Relaxed point defects in Ir2SbAsS2 (R3)

Each is one defect in a periodic cell, named by the atoms that it adds and removes. Nearby atoms may have rearranged, and its site needn't be the most stable one. Unless it was free, the lattice is the bulk crystal's, which may come from another functional.

One interstitial S atom (As16Ir32S33Sb16, charge +1, atomic moments summing to 0.8 μB), loosely relaxed in r2SCAN+rVV10:
97
Lattice="-8.3826 -4.8397 6.8461 0 9.6794 6.8461 -8.3826 4.8397 -6.8461" pbc="T T T"
Ir -8.321 2.406 -3.365
Ir -10.495 6.013 -3.372
Ir -6.329 6.094 -3.391
S -8.391 4.834 -2.953
As -5.295 4.177 -2.172
As -10.47 2.387 -2.115
As -9.436 7.89 -2.134
S -7.2 1.714 -1.351
S -11.638 5.369 -1.35
S -6.282 7.423 -1.371
Sb -8.38 4.84 -0.507
Ir -12.485 0.082 -0.047
Ir -4.085 0.102 -0.013
Ir -14.618 3.507 -0.041
Ir -6.265 3.478 -0.03
Ir -2.222 3.642 -0.034
Ir -10.589 3.659 -0.004
Ir -8.262 7.364 -0.029
Ir -10.407 10.769 -0.017
Ir -6.393 10.92 -0.033
S -12.571 2.411 0.541
S -4.181 2.412 0.564
S -8.359 9.683 0.563
Sb -14.663 -0.059 1.269
Sb -6.262 -0.039 1.299
Sb -9.401 1.849 1.344
Sb -0.982 1.848 1.284
Sb -5.286 5.432 1.302
Sb -13.644 5.47 1.251
Sb -10.419 7.198 1.315
Sb -5.184 9.127 1.301
Sb -9.467 12.736 1.293
S -11.529 -0.699 2.046
S -3.094 -0.601 2.135
S -15.726 3.007 2.119
S -7.274 3.001 2.072
S -2.068 4.855 2.114
S -7.251 6.731 2.085
S -11.501 10.271 2.145
S -6.301 12.118 2.113
S -10.442 4.865 2.172
As -12.637 2.399 2.909
As -4.144 2.428 2.961
As -8.356 9.694 2.967
Ir -10.702 1.022 3.422
Ir -12.538 4.834 3.449
Ir -8.199 5.023 3.383
Ir -8.317 -2.434 3.486
Ir -6.229 1.276 3.482
Ir -4.069 4.842 3.474
Ir -14.69 8.437 3.471
Ir -10.446 8.534 3.488
Ir -6.298 8.457 3.486
Ir -2.077 8.538 3.496
S -8.395 -0.014 3.866
S -12.556 7.265 3.866
S -4.156 7.283 3.897
S -8.445 3.192 4.578
As -10.487 -2.471 4.699
As -5.169 -0.579 4.716
As -14.679 4.803 4.703
As -6.135 4.891 4.746
As -9.317 6.726 4.732
As -0.978 6.676 4.726
As -13.644 10.323 4.707
As -5.263 10.318 4.734
As -10.32 2.506 5.21
S -7.181 -3.117 5.48
S -11.83 0.348 5.476
S -6.102 2.596 5.517
S -2.941 4.149 5.491
S -11.574 4.319 5.528
S -15.846 7.791 5.483
S -7.44 7.831 5.516
S -10.452 9.862 5.496
S -2.073 9.857 5.492
Sb -8.364 -0.006 6.318
Sb -12.555 7.262 6.31
Sb -4.143 7.278 6.344
Ir -12.63 2.401 6.72
Ir -4.115 2.433 6.695
Ir -8.372 9.699 6.708
Ir -10.393 5.93 6.808
Ir -6.356 6.103 6.848
Ir -8.217 2.55 6.894
S -8.336 4.872 7.445
Sb -5.14 4.28 8.148
Sb -9.452 7.885 8.135
Sb -10.479 2.363 8.195
S -7.285 1.811 8.981
S -11.513 5.416 8.969
S -6.277 7.301 8.991
As -8.356 4.853 9.824
Ir -8.367 0.004 10.229
Ir -12.588 7.228 10.206
Ir -4.169 7.269 10.243
Ir -8.374 4.841 13.522

Ir in place of one Sb atom (As16Ir33S32Sb15, charge +2, atomic moments summing to 1.8 μB), loosely relaxed in r2SCAN+rVV10:
96
Lattice="-8.3826 -4.8397 6.8461 0 9.6794 6.8461 -8.3826 4.8397 -6.8461" pbc="T T T"
Ir -8.332 2.405 -3.36
Ir -10.518 6.012 -3.365
S -8.4 4.828 -2.959
As -10.507 2.372 -2.109
As -5.185 4.237 -2.1
As -9.468 7.895 -2.124
S -11.673 5.374 -1.352
S -6.267 7.401 -1.385
S -7.197 1.717 -1.347
Sb -8.379 4.838 -0.51
Ir -12.573 0.076 0.033
Ir -4.09 0.088 -0.006
Ir -14.63 3.514 -0.018
Ir -6.252 3.504 -0.01
Ir -10.603 3.659 -0.016
Ir -2.218 3.656 -0.019
Ir -8.288 7.35 -0.028
Ir -10.438 10.759 -0.021
Ir -6.412 10.935 -0.016
S -12.591 2.427 0.578
S -4.189 2.418 0.58
S -8.377 9.674 0.572
Sb -6.282 -0.048 1.288
Sb -9.378 1.855 1.303
Sb -0.992 1.862 1.307
Sb -13.676 5.482 1.292
Sb -5.294 5.468 1.299
Sb -10.463 7.214 1.293
Sb -5.19 9.108 1.297
Sb -9.502 12.711 1.302
Ir -14.653 -0.233 1.363
S -3.115 -0.605 2.142
S -15.715 2.997 2.113
S -7.346 3.003 2.137
S -10.492 4.873 2.132
S -2.107 4.873 2.134
S -7.302 6.656 2.135
S -11.542 10.256 2.138
S -6.305 12.208 2.118
S -11.497 -0.608 2.163
As -12.556 2.424 2.954
As -4.191 2.425 2.967
As -8.382 9.675 2.971
Ir -14.668 1.215 3.414
Ir -8.38 4.842 3.394
Ir -8.335 -2.439 3.487
Ir -10.518 1.175 3.488
Ir -6.297 1.27 3.481
Ir -12.524 4.827 3.483
Ir -4.136 4.826 3.483
Ir -14.708 8.433 3.481
Ir -6.327 8.439 3.484
Ir -10.496 8.52 3.493
Ir -2.094 8.523 3.495
S -8.381 0.004 3.891
S -12.575 7.259 3.887
S -4.189 7.262 3.896
As -10.468 -2.472 4.741
As -5.192 -0.575 4.722
As -9.461 3.062 4.722
As -14.675 4.784 4.708
As -6.293 4.804 4.722
As -9.382 6.668 4.727
As -1.007 6.667 4.726
As -13.673 10.318 4.716
As -5.272 10.311 4.73
S -7.175 -3.106 5.509
S -11.671 0.527 5.499
S -6.276 2.595 5.494
S -11.379 4.139 5.49
S -3.002 4.143 5.49
S -15.853 7.772 5.478
S -7.487 7.787 5.495
S -10.506 9.84 5.512
S -2.049 9.837 5.529
Sb -8.381 0.012 6.333
Sb -12.56 7.238 6.326
Sb -4.191 7.255 6.336
Ir -12.578 2.415 6.679
Ir -4.185 2.427 6.688
Ir -8.396 9.678 6.694
Ir -8.299 2.521 6.83
Ir -10.434 5.923 6.834
Ir -6.414 6.082 6.831
Ir -16.671 9.666 6.757
S -8.38 4.842 7.417
Sb -10.478 2.376 8.142
Sb -5.19 4.275 8.137
Sb -9.485 7.885 8.143
S -7.307 1.822 8.979
S -11.534 5.416 8.99
S -6.304 7.294 8.985
As -8.377 4.839 9.809
Ir -8.38 0.001 10.244
Ir -12.572 7.265 10.248
Ir -4.189 7.264 10.245

Ir in place of one Sb atom (As16Ir33S32Sb15, charge +4), relaxed in r2SCAN+rVV10:
96
Lattice="-8.3826 -4.8397 6.8461 0 9.6794 6.8461 -8.3826 4.8397 -6.8461" pbc="T T T"
Ir -8.32 2.429 -3.333
Ir -10.514 6.003 -3.343
Ir -6.309 6.103 -3.344
S -8.375 4.865 -2.902
As -10.5 2.372 -2.144
As -5.176 4.246 -2.142
As -9.477 7.908 -2.143
S -7.207 1.676 -1.361
S -11.701 5.393 -1.363
S -6.244 7.435 -1.368
Ir -8.38 4.833 -0.722
Ir -6.347 3.561 -0.056
Ir -10.494 3.725 -0.062
Ir -8.305 7.246 -0.061
Ir -12.476 0.103 -0.021
Ir -4.105 0.103 -0.017
Ir -14.621 3.504 -0.01
Ir -2.239 3.658 -0.013
Ir -10.436 10.75 -0.008
Ir -6.415 10.91 -0.012
S -12.526 2.433 0.553
S -4.235 2.441 0.555
S -8.385 9.632 0.554
Sb -6.284 -0.063 1.301
Sb -14.655 -0.049 1.293
Sb -9.379 1.845 1.317
Sb -0.999 1.848 1.289
Sb -13.677 5.473 1.299
Sb -5.295 5.476 1.312
Sb -10.473 7.204 1.317
Sb -5.178 9.109 1.303
Sb -9.483 12.727 1.292
S -11.494 -0.611 2.138
S -3.114 -0.605 2.139
S -15.727 3.003 2.135
S -10.449 4.867 2.145
S -2.109 4.867 2.137
S -7.321 6.617 2.147
S -11.543 10.26 2.141
S -6.303 12.128 2.132
S -7.37 3.032 2.151
As -12.554 2.434 2.954
As -4.212 2.434 2.953
As -8.375 9.656 2.956
Ir -8.375 4.837 3.416
Ir -8.323 -2.435 3.489
Ir -10.529 1.169 3.494
Ir -6.305 1.271 3.487
Ir -12.505 4.825 3.483
Ir -4.135 4.817 3.488
Ir -14.713 8.426 3.488
Ir -6.326 8.424 3.491
Ir -10.487 8.534 3.498
Ir -2.105 8.524 3.492
S -8.384 -0.001 3.906
S -4.193 7.248 3.903
S -12.572 7.252 3.901
As -10.476 -2.462 4.729
As -5.211 -0.6 4.723
As -9.47 3.049 4.75
As -14.673 4.809 4.725
As -9.386 6.674 4.749
As -1.002 6.67 4.731
As -13.661 10.31 4.723
As -5.26 10.309 4.718
As -6.287 4.798 4.752
S -7.189 -3.121 5.496
S -11.673 0.522 5.497
S -6.286 2.584 5.507
S -11.383 4.145 5.511
S -3.004 4.145 5.5
S -15.867 7.782 5.5
S -7.475 7.78 5.508
S -10.47 9.857 5.501
S -2.089 9.85 5.495
Sb -12.573 7.259 6.349
Sb -8.382 -0.009 6.351
Sb -4.183 7.258 6.352
Ir -12.577 2.41 6.682
Ir -4.179 2.417 6.685
Ir -8.387 9.688 6.679
Ir -8.284 2.507 6.849
Ir -10.439 5.921 6.847
Ir -6.411 6.078 6.849
S -8.381 4.829 7.431
Sb -5.187 4.264 8.148
Sb -9.48 7.888 8.149
Sb -10.476 2.365 8.152
S -7.304 1.811 8.999
S -11.533 5.418 8.992
S -6.302 7.283 8.989
As -8.381 4.837 9.824
Ir -8.373 0.003 10.247
Ir -12.568 7.25 10.245
Ir -4.2 7.265 10.244
Ir -8.378 4.837 13.533

Ir in place of one Sb atom (As16Ir33S32Sb15, charge -2), relaxed in r2SCAN+rVV10:
96
Lattice="-8.3826 -4.8397 6.8461 0 9.6794 6.8461 -8.3826 4.8397 -6.8461" pbc="T T T"
Ir -8.339 2.39 -3.347
Ir -10.527 6.018 -3.345
Ir -6.298 6.097 -3.328
S -8.393 4.826 -2.716
As -10.483 2.38 -2.122
As -5.2 4.247 -2.106
As -9.464 7.885 -2.113
S -7.2 1.724 -1.338
S -11.671 5.375 -1.342
S -6.275 7.422 -1.336
Ir -8.372 4.835 -0.476
Ir -12.488 0.093 0.002
Ir -4.106 0.096 0.005
Ir -14.627 3.505 -0.001
Ir -6.239 3.512 -0.022
Ir -10.58 3.667 -0.045
Ir -2.216 3.656 0.004
Ir -8.296 7.334 -0.031
Ir -10.44 10.767 -0.002
Ir -6.419 10.914 0.001
S -12.553 2.427 0.584
S -4.201 2.424 0.583
S -8.388 9.658 0.574
Sb -14.676 -0.05 1.329
Sb -6.283 -0.046 1.314
Sb -0.997 1.838 1.326
Sb -9.373 1.866 1.295
Sb -13.671 5.465 1.313
Sb -5.313 5.473 1.298
Sb -10.462 7.18 1.298
Sb -5.202 9.106 1.313
Sb -9.475 12.733 1.323
S -11.497 -0.598 2.144
S -7.358 3.023 2.136
S -10.476 4.854 2.145
S -2.116 4.868 2.149
S -7.318 6.635 2.14
S -3.106 -0.609 2.159
S -15.732 2.994 2.165
S -11.534 10.256 2.152
S -6.307 12.129 2.161
As -12.573 2.423 2.981
As -4.197 2.425 2.978
As -8.382 9.669 2.977
Ir -12.57 -2.414 3.42
Ir -8.374 4.838 3.42
Ir -0.007 4.838 3.419
Ir -8.333 -2.436 3.501
Ir -10.514 1.184 3.491
Ir -6.299 1.265 3.503
Ir -12.524 4.82 3.496
Ir -4.148 4.83 3.488
Ir -14.707 8.436 3.497
Ir -6.33 8.43 3.498
Ir -10.484 8.509 3.494
Ir -2.108 8.525 3.499
S -8.382 0.002 3.912
S -12.576 7.258 3.909
S -4.191 7.263 3.912
As -10.487 -2.455 4.74
As -5.192 -0.584 4.741
As -9.461 3.06 4.737
As -14.68 4.808 4.736
As -6.295 4.804 4.736
As -9.39 6.662 4.738
As -1.004 6.671 4.743
As -13.657 10.313 4.744
As -5.275 10.315 4.742
S -7.193 -3.114 5.508
S -11.672 0.53 5.506
S -6.278 2.591 5.506
S -11.387 4.144 5.5
S -3.004 4.144 5.506
S -15.862 7.792 5.509
S -7.489 7.783 5.504
S -10.472 9.842 5.505
S -2.086 9.851 5.511
Sb -8.379 -0.005 6.357
Sb -12.581 7.259 6.356
Sb -4.19 7.264 6.356
Ir -12.574 2.425 6.707
Ir -4.195 2.416 6.707
Ir -8.379 9.674 6.709
Ir -8.297 2.512 6.842
Ir -10.445 5.926 6.846
Ir -6.41 6.081 6.843
S -8.381 4.839 7.431
Sb -10.475 2.369 8.155
Sb -5.188 4.271 8.155
Sb -9.487 7.89 8.159
S -7.308 1.814 8.998
S -11.547 5.422 8.998
S -6.301 7.287 9.001
As -8.383 4.841 9.834
Ir -4.196 7.259 10.266
Ir -8.384 4.84 13.551

Ir in place of one Sb atom (As16Ir33S32Sb15, charge +3, atomic moments summing to 1 μB), relaxed in r2SCAN+rVV10:
96
Lattice="-8.3826 -4.8397 6.8461 0 9.6794 6.8461 -8.3826 4.8397 -6.8461" pbc="T T T"
Ir -10.512 6.009 -3.353
Ir -8.329 2.411 -3.347
Ir -6.305 6.096 -3.347
S -8.39 4.849 -2.882
As -10.494 2.37 -2.137
As -5.179 4.246 -2.14
As -9.473 7.905 -2.141
S -7.211 1.687 -1.359
S -11.688 5.394 -1.356
S -6.243 7.429 -1.365
Ir -8.379 4.83 -0.698
Ir -6.326 3.553 -0.054
Ir -8.299 7.256 -0.056
Ir -12.476 0.101 -0.021
Ir -4.106 0.102 -0.017
Ir -14.622 3.502 -0.01
Ir -10.516 3.71 -0.049
Ir -2.232 3.66 -0.017
Ir -10.437 10.748 -0.009
Ir -6.412 10.906 -0.017
S -12.531 2.43 0.557
S -4.226 2.443 0.557
S -8.383 9.631 0.553
Sb -14.657 -0.054 1.295
Sb -6.286 -0.058 1.3
Sb -0.995 1.847 1.289
Sb -9.371 1.852 1.311
Sb -13.678 5.474 1.298
Sb -5.297 5.477 1.302
Sb -10.471 7.197 1.309
Sb -5.183 9.108 1.304
Sb -9.485 12.728 1.289
S -11.491 -0.608 2.138
S -3.114 -0.603 2.139
S -15.728 3.001 2.139
S -10.462 4.869 2.145
S -2.111 4.868 2.139
S -7.319 6.621 2.143
S -11.542 10.258 2.143
S -6.308 12.123 2.131
S -7.365 3.026 2.154
As -12.556 2.429 2.959
As -4.207 2.427 2.958
As -8.377 9.654 2.957
Ir -8.382 4.838 3.411
Ir -8.327 -2.437 3.489
Ir -10.524 1.175 3.492
Ir -6.298 1.268 3.491
Ir -12.514 4.821 3.484
Ir -4.143 4.816 3.485
Ir -14.71 8.429 3.49
Ir -6.325 8.427 3.489
Ir -10.485 8.526 3.491
Ir -2.104 8.526 3.494
S -8.379 -0.001 3.905
S -12.571 7.253 3.901
S -4.19 7.252 3.9
As -10.482 -2.46 4.725
As -5.2 -0.592 4.731
As -9.468 3.056 4.745
As -14.676 4.802 4.724
As -6.293 4.802 4.746
As -9.382 6.671 4.742
As -1.002 6.671 4.732
As -13.659 10.313 4.724
As -5.268 10.315 4.721
S -7.189 -3.122 5.494
S -11.673 0.526 5.497
S -6.285 2.59 5.506
S -11.383 4.145 5.51
S -3.005 4.142 5.495
S -15.865 7.782 5.499
S -7.48 7.785 5.504
S -10.465 9.85 5.499
S -2.09 9.855 5.497
Sb -12.575 7.26 6.347
Sb -4.184 7.259 6.349
Sb -8.379 -0.004 6.35
Ir -12.573 2.416 6.686
Ir -4.185 2.422 6.69
Ir -8.387 9.684 6.688
Ir -8.286 2.511 6.847
Ir -10.441 5.927 6.842
Ir -6.411 6.082 6.846
S -8.382 4.836 7.429
Sb -10.473 2.365 8.149
Sb -5.19 4.268 8.15
Sb -9.479 7.886 8.149
S -7.304 1.813 8.998
S -11.534 5.416 8.989
S -6.301 7.288 8.991
As -8.38 4.838 9.821
Ir -8.377 0.004 10.247
Ir -12.571 7.251 10.237
Ir -4.197 7.265 10.246
Ir -8.378 4.835 13.533

Ir in place of one Sb atom (As16Ir33S32Sb15, charge +1, atomic moments summing to 0.9 μB), loosely relaxed in r2SCAN+rVV10:
96
Lattice="-8.3826 -4.8397 6.8461 0 9.6794 6.8461 -8.3826 4.8397 -6.8461" pbc="T T T"
Ir -8.33 2.408 -3.361
Ir -10.519 6.009 -3.365
Ir -6.297 6.059 -3.404
S -8.395 4.825 -2.96
As -10.5 2.367 -2.109
As -5.193 4.245 -2.102
As -9.469 7.892 -2.127
S -11.675 5.368 -1.352
S -6.271 7.413 -1.385
S -7.191 1.717 -1.348
Sb -8.376 4.836 -0.512
Ir -12.527 0.085 0.013
Ir -4.093 0.089 -0.009
Ir -14.625 3.51 -0.019
Ir -6.25 3.503 -0.009
Ir -10.597 3.659 -0.016
Ir -2.217 3.658 -0.015
Ir -8.293 7.346 -0.029
Ir -10.439 10.759 -0.021
Ir -6.419 10.937 -0.016
S -12.583 2.426 0.584
S -4.188 2.417 0.577
S -8.379 9.673 0.57
Ir -14.627 -0.197 1.338
Sb -6.28 -0.052 1.294
Sb -9.378 1.85 1.302
Sb -0.996 1.86 1.306
Sb -13.678 5.476 1.293
Sb -5.295 5.47 1.296
Sb -10.466 7.209 1.29
Sb -5.194 9.116 1.296
Sb -9.492 12.708 1.305
S -3.114 -0.61 2.138
S -15.718 2.992 2.116
S -7.346 3 2.139
S -10.493 4.869 2.134
S -2.11 4.875 2.134
S -7.305 6.655 2.133
S -11.541 10.253 2.137
S -6.292 12.244 2.089
S -11.5 -0.601 2.159
As -12.568 2.414 2.96
As -4.19 2.42 2.966
As -8.376 9.681 2.966
Ir -12.577 -2.406 3.407
Ir -8.381 4.84 3.396
Ir -8.33 -2.44 3.494
Ir -10.517 1.179 3.489
Ir -6.297 1.267 3.484
Ir -12.527 4.823 3.481
Ir -4.141 4.822 3.481
Ir -14.712 8.435 3.481
Ir -6.326 8.436 3.483
Ir -10.49 8.517 3.487
Ir -2.099 8.527 3.495
S -8.382 0.001 3.895
S -12.576 7.259 3.887
S -4.189 7.259 3.894
As -10.474 -2.47 4.737
As -5.192 -0.584 4.721
As -9.463 3.06 4.726
As -14.68 4.791 4.712
As -6.295 4.803 4.723
As -9.382 6.668 4.728
As -1.005 6.667 4.724
As -13.67 10.314 4.726
As -5.272 10.314 4.725
S -7.176 -3.125 5.518
S -11.672 0.528 5.5
S -6.277 2.592 5.495
S -11.383 4.142 5.49
S -3.003 4.141 5.489
S -15.862 7.783 5.483
S -7.485 7.785 5.496
S -10.49 9.835 5.506
S -2.05 9.845 5.525
Sb -8.378 0.004 6.336
Sb -12.566 7.248 6.328
Sb -4.188 7.256 6.335
Ir -12.579 2.419 6.683
Ir -4.187 2.423 6.687
Ir -8.389 9.675 6.697
Ir -8.298 2.518 6.83
Ir -10.437 5.926 6.835
Ir -6.409 6.079 6.832
S -8.381 4.842 7.419
Sb -10.477 2.377 8.142
Sb -5.19 4.27 8.139
Sb -9.486 7.886 8.152
S -7.307 1.818 8.98
S -11.541 5.423 8.99
S -6.302 7.289 8.989
As -8.38 4.842 9.812
Ir -8.383 -0.002 10.24
Ir -4.185 7.257 10.246
Ir -8.331 4.816 13.606

Ir in place of one Sb atom (As16Ir33S32Sb15, charge -1, atomic moments summing to 0.8 μB), loosely relaxed in r2SCAN+rVV10:
96
Lattice="-8.3826 -4.8397 6.8461 0 9.6794 6.8461 -8.3826 4.8397 -6.8461" pbc="T T T"
Ir -8.34 2.393 -3.342
Ir -10.521 6.018 -3.338
Ir -6.293 6.099 -3.332
S -8.386 4.829 -2.749
As -10.486 2.387 -2.116
As -5.202 4.247 -2.107
As -9.46 7.889 -2.111
S -7.204 1.72 -1.339
S -11.672 5.375 -1.339
S -6.273 7.419 -1.336
Ir -8.38 4.84 -0.513
Ir -12.49 0.093 0.002
Ir -4.109 0.096 -0.001
Ir -14.628 3.511 -0.002
Ir -6.26 3.517 -0.023
Ir -10.584 3.667 -0.032
Ir -2.218 3.652 0.004
Ir -8.297 7.335 -0.025
Ir -10.437 10.771 0.002
Ir -6.414 10.914 0.001
S -12.555 2.427 0.579
S -4.209 2.428 0.577
S -8.386 9.658 0.574
Sb -14.677 -0.05 1.322
Sb -6.284 -0.045 1.313
Sb -0.997 1.836 1.324
Sb -9.371 1.866 1.301
Sb -13.668 5.468 1.312
Sb -5.312 5.471 1.302
Sb -10.466 7.186 1.301
Sb -5.198 9.104 1.314
Sb -9.476 12.738 1.321
S -11.499 -0.602 2.149
S -7.32 6.632 2.147
S -3.108 -0.602 2.156
S -15.731 2.992 2.16
S -7.358 3.022 2.15
S -10.474 4.862 2.152
S -2.112 4.864 2.15
S -11.535 10.257 2.151
S -6.309 12.13 2.158
As -12.567 2.422 2.975
As -4.195 2.423 2.973
As -8.382 9.668 2.976
Ir -8.382 4.839 3.431
Ir -4.194 12.099 3.417
Ir -8.332 -2.437 3.499
Ir -10.515 1.177 3.494
Ir -6.299 1.27 3.502
Ir -12.521 4.82 3.499
Ir -4.144 4.823 3.492
Ir -14.709 8.439 3.498
Ir -6.331 8.425 3.498
Ir -10.487 8.517 3.496
Ir -2.104 8.523 3.5
S -8.382 0.001 3.912
S -12.576 7.259 3.909
S -4.19 7.259 3.909
As -10.488 -2.457 4.738
As -5.191 -0.584 4.74
As -9.465 3.052 4.743
As -14.678 4.796 4.741
As -6.292 4.805 4.739
As -9.389 6.671 4.744
As -1.004 6.668 4.741
As -13.656 10.318 4.743
As -5.282 10.313 4.741
S -7.191 -3.114 5.508
S -11.674 0.526 5.509
S -6.278 2.595 5.508
S -11.385 4.141 5.506
S -3 4.144 5.508
S -15.866 7.783 5.508
S -7.485 7.784 5.51
S -10.472 9.85 5.508
S -2.09 9.853 5.509
Sb -8.382 -0.003 6.354
Sb -12.577 7.258 6.355
Sb -4.188 7.261 6.354
Ir -12.573 2.421 6.707
Ir -4.194 2.42 6.704
Ir -8.384 9.676 6.709
Ir -8.294 2.511 6.848
Ir -10.444 5.925 6.848
Ir -6.409 6.079 6.849
S -8.382 4.838 7.432
Sb -10.473 2.364 8.157
Sb -5.185 4.27 8.157
Sb -9.488 7.889 8.159
S -7.302 1.813 8.999
S -11.545 5.417 9
S -6.3 7.291 9
As -8.383 4.841 9.829
Ir -8.383 -0.002 10.261
Ir -4.192 7.261 10.26
Ir -8.383 4.84 13.543

Ir in place of one As atom (As15Ir33S32Sb16, charge +2, atomic moments summing to 1.8 μB), relaxed in r2SCAN+rVV10:
96
Lattice="-8.3826 -4.8397 6.8461 0 9.6794 6.8461 -8.3826 4.8397 -6.8461" pbc="T T T"
Ir -8.336 2.385 -3.355
Ir -10.519 6.012 -3.362
Ir -6.294 6.104 -3.355
S -8.398 4.844 -2.947
Ir -10.495 2.227 -2.067
As -5.185 4.252 -2.115
As -9.467 7.902 -2.121
S -11.677 5.367 -1.362
S -6.278 7.433 -1.35
S -7.156 1.719 -1.341
Sb -8.367 4.843 -0.502
Ir -12.486 0.113 -0.022
Ir -4.099 0.092 -0.019
Ir -14.638 3.504 -0.008
Ir -6.242 3.503 -0.012
Ir -10.602 3.639 -0.011
Ir -2.218 3.662 -0.012
Ir -8.296 7.352 -0.012
Ir -10.438 10.759 -0.014
Ir -6.414 10.918 -0.009
S -12.599 2.422 0.605
S -4.184 2.421 0.571
S -8.379 9.672 0.566
Sb -14.674 -0.059 1.309
Sb -6.266 -0.054 1.304
Sb -9.364 1.847 1.329
Sb -0.995 1.857 1.298
Sb -13.686 5.472 1.301
Sb -5.286 5.472 1.297
Sb -10.475 7.188 1.283
Sb -5.181 9.107 1.295
Sb -9.484 12.727 1.282
S -11.495 -0.604 2.141
S -3.105 -0.6 2.144
S -15.73 3.004 2.145
S -7.334 3.002 2.143
S -10.487 4.859 2.148
S -2.11 4.869 2.141
S -7.297 6.653 2.139
S -11.539 10.242 2.118
S -6.299 12.115 2.135
As -8.362 9.656 2.95
As -12.572 2.418 2.991
As -4.189 2.427 2.964
Ir -8.378 4.835 3.394
Ir -8.329 -2.437 3.487
Ir -10.519 1.174 3.494
Ir -6.299 1.266 3.486
Ir -12.524 4.821 3.483
Ir -4.14 4.826 3.484
Ir -14.715 8.43 3.482
Ir -6.316 8.43 3.486
Ir -10.487 8.517 3.479
Ir -2.106 8.525 3.49
S -8.383 0 3.901
S -12.575 7.252 3.891
S -4.188 7.257 3.893
As -10.485 -2.456 4.725
As -5.212 -0.581 4.74
As -9.464 3.058 4.733
As -14.678 4.803 4.726
As -6.295 4.804 4.726
As -9.381 6.662 4.728
As -1.005 6.672 4.725
As -13.69 10.304 4.723
As -5.255 10.306 4.719
S -7.204 -3.116 5.5
S -11.671 0.527 5.5
S -6.277 2.595 5.495
S -11.384 4.142 5.496
S -3.005 4.142 5.493
S -15.87 7.783 5.493
S -7.478 7.782 5.497
S -10.462 9.833 5.49
S -2.083 9.855 5.497
Sb -8.384 0.005 6.343
Sb -12.572 7.258 6.337
Sb -4.187 7.256 6.333
Ir -12.572 2.419 6.687
Ir -4.196 2.42 6.69
Ir -8.376 9.688 6.681
Ir -8.294 2.515 6.834
Ir -10.439 5.93 6.83
Ir -6.409 6.08 6.837
S -8.383 4.839 7.421
Sb -10.473 2.369 8.144
Sb -5.202 4.263 8.141
Sb -9.484 7.885 8.143
S -7.311 1.817 8.986
S -11.536 5.419 8.984
S -6.311 7.285 8.989
As -8.386 4.838 9.811
Ir -8.383 0.005 10.247
Ir -12.57 7.26 10.244
Ir -4.205 7.251 10.255
Ir -8.377 4.84 13.537

Ir in place of one As atom (As15Ir33S32Sb16, charge +4), loosely relaxed in r2SCAN+rVV10:
96
Lattice="-8.3826 -4.8397 6.8461 0 9.6794 6.8461 -8.3826 4.8397 -6.8461" pbc="T T T"
Ir -10.521 6.018 -3.364
Ir -8.362 2.388 -3.334
Ir -6.298 6.106 -3.346
S -8.411 4.846 -2.95
Ir -10.495 2.191 -2.066
As -5.19 4.252 -2.111
As -9.462 7.912 -2.121
S -11.67 5.371 -1.369
S -7.147 1.723 -1.336
S -6.277 7.437 -1.347
Sb -8.365 4.856 -0.504
Ir -10.608 3.607 -0.058
Ir -12.477 0.128 -0.025
Ir -4.093 0.094 -0.024
Ir -14.637 3.501 -0.013
Ir -6.253 3.495 -0.006
Ir -2.228 3.669 -0.016
Ir -8.292 7.358 -0.003
Ir -10.428 10.753 -0.007
Ir -6.413 10.923 -0.005
S -12.611 2.422 0.611
S -4.184 2.425 0.565
S -8.373 9.67 0.572
Sb -14.679 -0.057 1.316
Sb -6.265 -0.053 1.302
Sb -9.364 1.842 1.334
Sb -0.991 1.868 1.291
Sb -13.687 5.47 1.303
Sb -5.288 5.471 1.301
Sb -10.479 7.18 1.278
Sb -5.181 9.106 1.3
Sb -9.482 12.736 1.277
S -11.5 -0.61 2.143
S -3.104 -0.597 2.15
S -15.727 3.011 2.147
S -7.34 3.003 2.142
S -10.483 4.852 2.143
S -2.106 4.873 2.141
S -7.3 6.647 2.146
S -11.536 10.235 2.112
S -6.3 12.116 2.14
As -8.357 9.65 2.949
As -12.573 2.424 3
As -4.194 2.438 2.96
Ir -8.379 4.831 3.403
Ir -12.569 12.092 3.417
Ir -8.322 -2.431 3.486
Ir -10.526 1.17 3.493
Ir -6.305 1.269 3.483
Ir -12.517 4.829 3.485
Ir -4.132 4.835 3.489
Ir -14.714 8.428 3.48
Ir -6.315 8.423 3.492
Ir -10.487 8.515 3.481
Ir -2.106 8.528 3.493
S -8.386 0.001 3.901
S -12.576 7.253 3.887
S -4.186 7.259 3.895
As -10.479 -2.451 4.723
As -5.212 -0.579 4.735
As -9.467 3.054 4.735
As -14.673 4.81 4.726
As -6.293 4.805 4.726
As -9.386 6.657 4.729
As -0.999 6.676 4.726
As -13.695 10.304 4.718
As -5.255 10.301 4.713
S -7.203 -3.114 5.498
S -11.675 0.53 5.5
S -6.28 2.594 5.493
S -11.386 4.138 5.497
S -3.005 4.146 5.493
S -15.863 7.782 5.49
S -7.475 7.772 5.499
S -10.469 9.806 5.494
S -2.08 9.858 5.496
Sb -8.389 0.007 6.342
Sb -12.569 7.259 6.336
Sb -4.183 7.25 6.335
Ir -12.571 2.417 6.689
Ir -4.199 2.418 6.679
Ir -8.383 9.689 6.656
Ir -8.293 2.515 6.839
Ir -10.44 5.924 6.832
Ir -6.413 6.083 6.835
S -8.382 4.836 7.423
Sb -10.474 2.369 8.148
Sb -5.205 4.264 8.139
Sb -9.483 7.881 8.143
S -7.309 1.817 8.986
S -11.538 5.422 8.989
S -6.309 7.285 8.985
As -8.384 4.842 9.812
Ir -8.377 0.01 10.247
Ir -12.569 7.264 10.25
Ir -8.373 4.842 13.528
